Relaxed crystal structures

CaWO4 (I41/amd), relaxed in r2SCAN:
{"group": "I4_1/amd", "origin": 2, "cell": {"a": 7.368, "c": 6.645}, "sites": [["Ca", "4a", 0, 0.75, 0.125], ["W", "4b", 0, 0.25, 0.375], ["O", "16h", 0, 0.4399, 0.2102]]}

CaWO4 (Cmcm), relaxed in r2SCAN:
{"group": "Cmcm", "cell": {"a": 6.034, "b": 9.134, "c": 7.241}, "sites": [["Ca", "4a", 0, 0, 0], ["W", "4c", 0, 0.3602, 0.25], ["O", "8f", 0, 0.2492, 0.0521], ["O", "8g", 0.2474, 0.4711, 0.25]]}

CaWMoO7 (P-1), relaxed in r2SCAN:
{"group": "P-1", "cell": {"a": 5.309, "b": 5.285, "c": 10.912, "alpha": 101.35, "beta": 93.32, "gamma": 88.38}, "sites": [["Ca", "2i", 0.2232, 0.4669, 0.3957], ["W", "2i", 0.6759, 0.9245, 0.3411], ["Mo", "2i", 0.2514, 0.2586, 0.0259], ["O", "2i", 0.783, 0.8487, 0.1885], ["O", "2i", 0.362, 0.8265, 0.3378], ["O", "2i", 0.8637, 0.75, 0.4406], ["O", "2i", 0.6613, 0.2679, 0.4022], ["O", "2i", 0.2638, 0.3131, 0.1867], ["O", "1a", 0, 0, 0], ["O", "1d", 0.5, 0, 0], ["O", "1c", 0, 0.5, 0], ["O", "1e", 0.5, 0.5, 0]]}

CaWMoO7 (P1), relaxed in r2SCAN:
{"group": "P1", "cell": {"a": 5.837, "b": 5.442, "c": 10.601, "alpha": 101.59, "beta": 94.15, "gamma": 78.05}, "sites": [["Ca", "1a", 0.2232, 0.4669, 0.3957], ["Ca", "1a", 0.7395, 0.447, 0.5936], ["W", "1a", 0.6468, 0.8593, 0.3335], ["W", "1a", 0.3172, 0.0554, 0.6596], ["Mo", "1a", 0.2385, 0.2131, 0.0226], ["Mo", "1a", 0.7934, 0.7397, 0.9656], ["O", "1a", 0.7792, 0.813, 0.1849], ["O", "1a", 0.1904, 0.1075, 0.8115], ["O", "1a", 0.3809, 0.7517, 0.3128], ["O", "1a", 0.5835, 0.1606, 0.6788], ["O", "1a", 0.8398, 0.6753, 0.4368], ["O", "1a", 0.1244, 0.238, 0.5564], ["O", "1a", 0.5903, 0.1934, 0.4085], ["O", "1a", 0.3705, 0.7215, 0.5855], ["O", "1a", 0.2166, 0.2441, 0.1878], ["O", "1a", 0.7711, 0.6705, 0.7984], ["O", "1a", 0.0036, -0.0745, -0.0059], ["O", "1a", 0.488, -0.0778, -0.0054], ["O", "1a", -0.0762, 0.4236, -0.003], ["O", "1a", 0.3919, 0.4355, 0.0081]]}
